Relaxed crystal structures

Hf2Ti (P63/mmc), relaxed in r2SCAN:
{"group": "P6_3/mmc", "cell": {"a": 4.847, "c": 12.104}, "sites": [["Hf", "2a", 0, 0, 0], ["Hf", "2b", 0, 0, 0.25], ["Ti", "4f", "1/3", "2/3", 0.1302], ["Hf", "4f", "1/3", "2/3", 0.6213]]}

TiBeP (P63/mmc), relaxed in r2SCAN:
{"group": "P6_3/mmc", "cell": {"a": 3.548, "c": 13.168}, "sites": [["Ti", "2a", 0, 0, 0], ["Ti", "2b", 0, 0, 0.25], ["Be", "4f", "1/3", "2/3", 0.128], ["P", "4f", "1/3", "2/3", 0.6232]]}

TiBeGa (P63/mmc), relaxed in r2SCAN:
{"group": "P6_3/mmc", "cell": {"a": 3.941, "c": 11.77}, "sites": [["Ti", "2a", 0, 0, 0], ["Ti", "2b", 0, 0, 0.25], ["Be", "4f", "1/3", "2/3", 0.1306], ["Ga", "4f", "1/3", "2/3", 0.6214]]}

Mg3Ti2C (P63/mmc), relaxed in r2SCAN:
{"group": "P6_3/mmc", "cell": {"a": 3.114, "c": 25.06}, "sites": [["C", "2a", 0, 0, 0], ["Mg", "2b", 0, 0, 0.25], ["Ti", "4f", "1/3", "2/3", 0.0444], ["Mg", "4f", "1/3", "2/3", 0.6455]]}

Mg3Ti2H (Cmcm), relaxed in r2SCAN:
{"group": "Cmcm", "cell": {"a": 3.013, "b": 5.472, "c": 24.766}, "sites": [["Mg", "4c", 0, 0.0154, 0.25], ["Mg", "8f", 0, 0.3292, 0.1448], ["Ti", "8f", 0, 0.3594, 0.545], ["H", "4a", 0, 0, 0]]}

Ti2Al3N (P63/mmc), relaxed in PBEsol:
{"group": "P6_3/mmc", "cell": {"a": 2.944, "c": 22.703}, "sites": [["N", "2a", 0, 0, 0], ["Al", "2b", 0, 0, 0.25], ["Ti", "4f", "1/3", "2/3", 0.0511], ["Al", "4f", "1/3", "2/3", 0.649]]}

TiBeC (P63/mmc), relaxed in r2SCAN:
{"group": "P6_3/mmc", "cell": {"a": 3.057, "c": 12.804}, "sites": [["Ti", "2a", 0, 0, 0], ["Ti", "2b", 0, 0, 0.25], ["Be", "4f", "1/3", "2/3", 0.1264], ["C", "4f", "1/3", "2/3", 0.6242]]}

Hf3Ti2C (P63/mmc), relaxed in PBEsol:
{"group": "P6_3/mmc", "cell": {"a": 3.083, "c": 24.999}, "sites": [["C", "2a", 0, 0, 0], ["Hf", "2b", 0, 0, 0.25], ["Ti", "4f", "1/3", "2/3", 0.0459], ["Hf", "4f", "1/3", "2/3", 0.6494]]}

HfTiC (P63/mmc), relaxed in PBEsol:
{"group": "P6_3/mmc", "cell": {"a": 3.146, "c": 19.893}, "sites": [["Ti", "2a", 0, 0, 0], ["Ti", "2b", 0, 0, 0.25], ["Hf", "4f", "1/3", "2/3", 0.1254], ["C", "4f", "1/3", "2/3", 0.5624]]}
